Relaxed structures from a DFT study of these cases:
- the reaction Hf* + Hdmae(g) → Hf(dmae)* + H* (on O) (dmae = 2-dimethylaminoethoxide) at a top Hf atom (originally bonded to 6 O) on bare monoclinic HfO2(-111)
- a top Hf atom (originally bonded to 6 O) carrying 1 dmae (the surface has 1 H on its O atoms; dmae = 2-dimethylaminoethoxide) on bare monoclinic HfO2(-111)

They can include metastable forms and reference structures, such as a clean host or a free molecule. Learned potentials proposed many of the starting structures, and made any amorphous part.

A slab (C4H11Hf36NO73), relaxed in r2SCAN+rVV10 with the first 36 atoms held:
125
Lattice="11.8704 0 0 -4.9449 11.0328 0 0 0 27.5" pbc="T T F"
O 7.925 3.174 6
O 2.319 6.852 6
O -3.286 10.529 6
O 10.59 0.415 6.448
O 4.985 4.093 6.448
O -0.62 7.771 6.448
O 4.385 0.5 6.553
O -1.22 4.177 6.553
O 5.045 7.855 6.553
O 8.164 0.628 6.949
Hf 9.442 2.306 6.904
O 2.559 4.306 6.949
Hf 3.837 5.984 6.904
O -3.046 7.983 6.949
Hf -1.768 9.662 6.904
O 1.771 1.988 7.136
O 8.036 5.665 7.136
O 2.431 9.343 7.136
Hf 3.791 2.556 7.16
Hf -1.815 6.234 7.16
Hf 4.451 9.911 7.16
Hf 6.25 0.095 7.445
Hf 0.579 0.316 7.425
Hf 0.645 3.773 7.445
Hf 6.844 3.994 7.425
Hf 6.91 7.45 7.445
Hf 1.239 7.671 7.425
O 5.826 2.099 7.943
O 0.221 5.776 7.943
O 6.486 9.454 7.943
O -0.571 2.208 8.154
O 5.695 5.886 8.154
O 0.089 9.564 8.154
O 8.513 3.061 8.492
O 2.908 6.738 8.492
O -2.697 10.416 8.492
O 3.747 2.916 9.116
O -1.865 6.586 9.131
O 4.389 10.248 9.136
O 6.643 0.169 9.5
O 1.031 3.873 9.496
O 7.302 7.544 9.499
O 0.218 0.265 9.739
O 6.487 3.946 9.74
O 0.902 7.637 9.722
Hf 5.505 2.022 10.033
Hf -0.12 5.705 10.022
Hf 6.145 9.387 10.028
O 4.214 0.421 10.159
O -1.388 4.119 10.186
O 4.876 7.78 10.176
Hf -0.296 2.265 10.318
Hf 5.997 5.919 10.299
Hf 0.358 9.604 10.266
Hf 8.533 3.544 10.512
Hf 2.95 7.206 10.474
Hf -2.681 10.907 10.48
O 9.646 1.669 10.565
O 4.058 5.346 10.633
O -1.567 9.037 10.587
Hf 2.76 3.749 10.713
Hf -2.846 7.436 10.75
Hf 8.375 0.116 10.753
O 1.749 1.849 11.021
O 8.048 5.527 11.047
O 2.43 9.187 11.068
O 7.234 1.919 11.269
O 1.62 5.627 11.27
O -3.99 9.285 11.288
O 4.411 2.757 11.601
O -1.052 6.603 11.627
O 5.167 10.225 11.648
O -0.288 2.728 12.327
O 6.08 6.526 12.281
O 0.44 10.115 12.303
O 8.912 3.575 12.588
O 3.226 7.287 12.614
O -2.339 10.927 12.586
O 2.435 3.714 12.808
O -3.142 7.383 12.849
O 8.018 0.022 12.859
O 6.348 3.867 13.079
Hf 2.193 9.11 13.214
Hf 1.362 1.839 13.322
Hf 2.006 5.692 13.318
Hf -3.578 9.363 13.333
Hf 7.645 2.078 13.401
Hf 7.707 5.385 13.387
Hf 4.468 3.265 13.529
O 0.262 0.11 13.607
Hf -1.093 6.944 13.576
Hf 5.166 10.586 13.608
O 0.936 7.546 13.738
O 0.119 5.19 13.849
Hf -0.602 10.928 13.784
O 5.73 1.529 13.917
Hf 5.132 7.146 13.873
O 6.416 8.828 13.952
Hf -1.288 3.496 14.058
O 9.62 1.49 14.159
O 3.874 5.297 14.202
O 3.274 1.687 14.27
O -2.259 5.484 14.297
O 3.938 9.037 14.321
O -1.679 9.053 14.255
O 0.405 2.649 14.785
O 6.569 6.17 14.806
O 8.076 3.501 14.916
O 1.003 9.999 14.876
H 0.737 9.25 15.419
C 7.875 3.527 16.305
N -1.533 3.661 16.522
H 6.955 4.078 16.546
H 9.03 5.281 16.634
H -0.578 5.53 16.593
H 7.768 2.506 16.694
H 0.503 4.119 16.673
H 9.751 1.648 16.751
H -0.38 1.944 16.815
C 9.044 4.239 16.951
C -0.448 4.529 17.007
C 10.518 2.325 17.12
H 8.963 4.199 18.047
H -0.467 4.592 18.104
H 10.459 2.39 18.215

A slab (C4H11Hf36NO73), relaxed in r2SCAN+rVV10 with the first 36 atoms held:
125
Lattice="11.8704 0 0 -4.9449 11.0328 0 0 0 27.5" pbc="T T F"
O 7.925 3.174 6
O 2.319 6.852 6
O -3.286 10.529 6
O 10.59 0.415 6.448
O 4.985 4.093 6.448
O -0.62 7.771 6.448
O 4.385 0.5 6.553
O -1.22 4.177 6.553
O 5.045 7.855 6.553
O 8.164 0.628 6.949
Hf 9.442 2.306 6.904
O 2.559 4.306 6.949
Hf 3.837 5.984 6.904
O -3.046 7.983 6.949
Hf -1.768 9.662 6.904
O 1.771 1.988 7.136
O 8.036 5.665 7.136
O 2.431 9.343 7.136
Hf 3.791 2.556 7.16
Hf -1.815 6.234 7.16
Hf 4.451 9.911 7.16
Hf 6.25 0.095 7.445
Hf 0.579 0.316 7.425
Hf 0.645 3.773 7.445
Hf 6.844 3.994 7.425
Hf 6.91 7.45 7.445
Hf 1.239 7.671 7.425
O 5.826 2.099 7.943
O 0.221 5.776 7.943
O 6.486 9.454 7.943
O -0.571 2.208 8.154
O 5.695 5.886 8.154
O 0.089 9.564 8.154
O 8.513 3.061 8.492
O 2.908 6.738 8.492
O -2.697 10.416 8.492
O 3.733 2.887 9.119
O -1.87 6.557 9.133
O 4.388 10.257 9.134
O 6.636 0.154 9.499
O 1.024 3.867 9.495
O 7.3 7.53 9.499
O 0.224 0.266 9.736
O 6.494 3.947 9.731
O 0.897 7.624 9.727
Hf 5.511 2.019 10.038
Hf -0.124 5.692 10.032
Hf 6.139 9.388 10.025
O 4.232 0.421 10.243
O -1.394 4.108 10.235
O 4.877 7.786 10.188
Hf -0.282 2.255 10.306
Hf 5.985 5.915 10.273
Hf 0.367 9.588 10.276
Hf 8.526 3.502 10.531
Hf 2.943 7.204 10.473
O -1.581 9.023 10.537
Hf -2.679 10.894 10.479
O 9.657 1.669 10.579
O 4.038 5.361 10.568
Hf 2.765 3.759 10.72
Hf -2.836 7.433 10.737
Hf 8.365 0.117 10.766
O 1.776 1.838 11.026
O 8.036 5.497 11.063
O 2.437 9.187 11.067
O 7.234 1.918 11.248
O 1.617 5.608 11.279
O -3.99 9.279 11.277
O 4.496 2.913 11.587
O -1.057 6.598 11.64
O 5.169 10.235 11.634
O -0.241 2.726 12.308
O 6.013 6.41 12.282
O 0.371 9.902 12.329
O 3.215 7.262 12.608
O -2.352 10.906 12.59
O 8.805 3.551 12.713
O 2.447 3.688 12.817
O -3.163 7.359 12.82
O 3.055 11.014 12.867
Hf 2.171 9.062 13.232
Hf 1.392 1.8 13.328
Hf 7.688 5.427 13.312
Hf 2.003 5.677 13.335
Hf -3.594 9.338 13.329
O 5.602 1.395 13.55
Hf 7.621 1.985 13.533
Hf 4.466 3.196 13.55
O 6.421 3.798 13.548
O 0.272 0.088 13.631
Hf -1.116 6.912 13.604
Hf 5.166 10.563 13.591
O 0.919 7.502 13.743
Hf -0.617 10.859 13.774
O 0.1 5.169 13.851
Hf 5.104 7.116 13.893
O 6.39 8.802 13.873
O 9.717 1.496 14.023
Hf -1.213 3.457 13.989
O 3.857 5.302 14.227
O -1.723 8.974 14.248
O 3.265 1.657 14.321
O -2.326 5.414 14.299
O 3.931 9.014 14.334
O 0.432 2.639 14.786
O 6.612 6.234 14.782
O 1.05 10.043 14.871
H 1.559 10.711 15.352
O 7.493 1.982 15.495
H 8.293 4.579 16.187
N 9.996 3.368 16.397
H 9.768 1.287 16.562
H 0.041 4.215 16.625
H -1.309 5.385 16.603
C 7.576 2.611 16.729
H -0.446 1.886 16.757
C 8.606 3.729 16.797
C 10.38 2.075 16.994
H 6.614 3.077 16.995
C -0.98 4.407 16.954
H 7.784 1.864 17.506
H 8.623 4.072 17.843
H -1.02 4.393 18.05
H 10.238 2.101 18.083

A slab (C4H11Hf36NO73), relaxed in r2SCAN+rVV10 with the first 36 atoms held:
125
Lattice="11.8704 0 0 -4.9449 11.0328 0 0 0 27.5" pbc="T T F"
O 7.925 3.174 6
O 2.319 6.852 6
O -3.286 10.529 6
O 10.59 0.415 6.448
O 4.985 4.093 6.448
O -0.62 7.771 6.448
O 4.385 0.5 6.553
O -1.22 4.177 6.553
O 5.045 7.855 6.553
O 8.164 0.628 6.949
Hf 9.442 2.306 6.904
O 2.559 4.306 6.949
Hf 3.837 5.984 6.904
O -3.046 7.983 6.949
Hf -1.768 9.662 6.904
O 1.771 1.988 7.136
O 8.036 5.665 7.136
O 2.431 9.343 7.136
Hf 3.791 2.556 7.16
Hf -1.815 6.234 7.16
Hf 4.451 9.911 7.16
Hf 6.25 0.095 7.445
Hf 0.579 0.316 7.425
Hf 0.645 3.773 7.445
Hf 6.844 3.994 7.425
Hf 6.91 7.45 7.445
Hf 1.239 7.671 7.425
O 5.826 2.099 7.943
O 0.221 5.776 7.943
O 6.486 9.454 7.943
O -0.571 2.208 8.154
O 5.695 5.886 8.154
O 0.089 9.564 8.154
O 8.513 3.061 8.492
O 2.908 6.738 8.492
O -2.697 10.416 8.492
O 3.737 2.883 9.123
O -1.878 6.537 9.132
O 4.389 10.252 9.133
O 6.639 0.175 9.502
O 1.021 3.857 9.503
O 7.295 7.528 9.496
O 0.228 0.271 9.738
O 6.493 3.938 9.729
O 0.888 7.615 9.725
Hf 5.506 2.019 10.04
Hf -0.121 5.694 10.033
Hf 6.136 9.388 10.025
O 4.231 0.422 10.228
O 4.877 7.787 10.202
Hf -0.294 2.25 10.333
O -1.386 4.1 10.279
Hf 5.981 5.913 10.267
Hf 0.38 9.584 10.268
Hf 8.527 3.504 10.521
Hf 2.935 7.221 10.496
O -1.58 9.019 10.529
Hf -2.667 10.874 10.464
O 9.64 1.67 10.569
O 4.036 5.357 10.559
Hf 2.774 3.771 10.716
Hf -2.841 7.432 10.73
Hf 8.357 0.094 10.769
O 1.794 1.826 11.028
O 2.427 9.19 11.048
O 8.026 5.492 11.059
O 7.232 1.93 11.298
O 1.615 5.601 11.276
O -3.993 9.283 11.265
O 4.51 2.913 11.601
O -1.07 6.602 11.629
O 5.177 10.254 11.633
O 5.987 6.381 12.278
O 0.355 9.932 12.291
O -0.234 2.604 12.364
O 3.203 7.237 12.623
O -2.393 10.918 12.59
O 8.817 3.559 12.721
O 2.433 3.659 12.806
O -3.192 7.364 12.796
O 3.043 11.009 12.848
Hf 1.477 1.693 13.208
Hf 7.657 5.454 13.315
Hf 1.989 5.659 13.331
Hf -3.611 9.339 13.322
Hf 2.077 9.115 13.353
Hf 7.622 1.983 13.486
O 5.647 1.422 13.62
Hf 4.46 3.195 13.566
O 6.449 3.78 13.617
Hf -1.135 6.92 13.594
Hf 5.136 10.554 13.595
O 0.265 0.092 13.728
O 0.896 7.444 13.725
O 0.067 5.126 13.802
O 6.362 8.791 13.807
Hf -0.531 10.803 13.836
Hf 5.061 7.129 13.87
Hf -1.29 3.534 14.012
O 9.586 1.473 14.081
O 3.848 5.264 14.228
O -1.754 8.952 14.225
O 3.274 1.646 14.313
O -2.364 5.454 14.279
O 3.93 9.018 14.343
O 0.556 2.652 14.8
O 6.579 6.258 14.774
O 1.002 9.999 14.782
H 0.469 2.382 15.716
O 10.193 3.377 15.944
H 7.491 4.318 15.906
N 7.402 2.218 16.04
H 5.412 2.927 16.033
H 5.59 1.139 16.061
H 7.735 0.159 16.288
C 5.986 2.081 16.425
H 9.186 1.19 16.459
C 7.832 3.545 16.597
C 8.127 1.099 16.683
C 9.303 3.715 16.943
H 9.407 4.775 17.228
H 5.89 2.115 17.517
H 7.284 3.714 17.535
H 7.971 1.114 17.769
H 9.531 3.127 17.845

A slab (C4H11Hf36NO73), relaxed in r2SCAN+rVV10 with the first 36 atoms held:
125
Lattice="11.8704 0 0 -4.9449 11.0328 0 0 0 27.5" pbc="T T F"
O 7.925 3.174 6
O 2.319 6.852 6
O -3.286 10.529 6
O 10.59 0.415 6.448
O 4.985 4.093 6.448
O -0.62 7.771 6.448
O 4.385 0.5 6.553
O -1.22 4.177 6.553
O 5.045 7.855 6.553
O 8.164 0.628 6.949
Hf 9.442 2.306 6.904
O 2.559 4.306 6.949
Hf 3.837 5.984 6.904
O -3.046 7.983 6.949
Hf -1.768 9.662 6.904
O 1.771 1.988 7.136
O 8.036 5.665 7.136
O 2.431 9.343 7.136
Hf 3.791 2.556 7.16
Hf -1.815 6.234 7.16
Hf 4.451 9.911 7.16
Hf 6.25 0.095 7.445
Hf 0.579 0.316 7.425
Hf 0.645 3.773 7.445
Hf 6.844 3.994 7.425
Hf 6.91 7.45 7.445
Hf 1.239 7.671 7.425
O 5.826 2.099 7.943
O 0.221 5.776 7.943
O 6.486 9.454 7.943
O -0.571 2.208 8.154
O 5.695 5.886 8.154
O 0.089 9.564 8.154
O 8.513 3.061 8.492
O 2.908 6.738 8.492
O -2.697 10.416 8.492
O 3.737 2.905 9.119
O -1.872 6.556 9.132
O 4.392 10.259 9.134
O 6.639 0.162 9.493
O 1.028 3.867 9.498
O 7.299 7.524 9.5
O 0.23 0.27 9.742
O 6.493 3.951 9.727
O 0.89 7.619 9.728
Hf 5.511 2.018 10.036
Hf -0.122 5.691 10.032
Hf 6.139 9.392 10.023
O 4.224 0.428 10.202
O -1.393 4.102 10.227
O 4.875 7.787 10.193
Hf -0.281 2.256 10.313
Hf 5.97 5.917 10.269
Hf 0.381 9.595 10.269
Hf 8.531 3.476 10.505
Hf 2.928 7.227 10.486
Hf -2.667 10.899 10.491
O 9.661 1.662 10.582
O 4.038 5.365 10.581
O -1.571 9.022 10.552
Hf 2.768 3.762 10.724
Hf -2.829 7.449 10.724
Hf 8.352 0.105 10.778
O 1.78 1.845 11.036
O 8.041 5.482 11.061
O 2.427 9.199 11.058
O 7.232 1.92 11.244
O 1.613 5.607 11.288
O -3.987 9.275 11.269
O 4.495 2.897 11.594
O -1.075 6.577 11.638
O 5.173 10.229 11.638
O -0.231 2.737 12.319
O 6.037 6.421 12.292
O 0.378 10.019 12.282
O 3.244 7.246 12.606
O -2.364 10.909 12.605
O 8.819 3.559 12.685
O 2.46 3.697 12.835
O -3.187 7.342 12.805
O 8.024 0.022 12.875
Hf 7.769 5.383 13.194
Hf 1.421 1.769 13.321
Hf 2.001 5.677 13.339
Hf -3.585 9.336 13.32
Hf 2.061 9.175 13.352
O 6.426 3.872 13.534
O 0.264 0.066 13.642
O 5.644 1.467 13.634
Hf 7.648 2.018 13.569
Hf 4.475 3.198 13.553
Hf -1.119 6.921 13.598
O 0.904 7.479 13.633
Hf 5.167 10.561 13.592
Hf 4.993 7.181 13.793
Hf -0.534 10.858 13.843
O 0.116 5.166 13.931
O 6.393 8.748 13.87
Hf -1.175 3.453 14.021
O 9.717 1.492 14.067
O -1.737 8.926 14.223
O 3.275 1.675 14.327
O 3.882 5.349 14.261
O -2.336 5.407 14.265
O 3.94 9.013 14.315
O 0.429 2.577 14.787
O 0.994 10.011 14.776
O 6.582 6.221 14.879
H 6.298 5.45 15.383
O 7.674 2.43 15.502
H 10.296 1.49 16.433
N 10.152 3.561 16.512
H 8.262 4.503 16.478
C 8.181 1.976 16.719
H 8.011 0.896 16.837
H -0.003 4.752 16.796
H -2.243 5.581 16.768
C 9.677 2.224 16.948
H 0.271 3.015 16.948
C 9.216 4.598 16.986
C -0.422 3.819 17.176
H 7.62 2.465 17.527
H 9.85 2.117 18.03
H 9.069 4.503 18.07
H -0.57 3.906 18.26
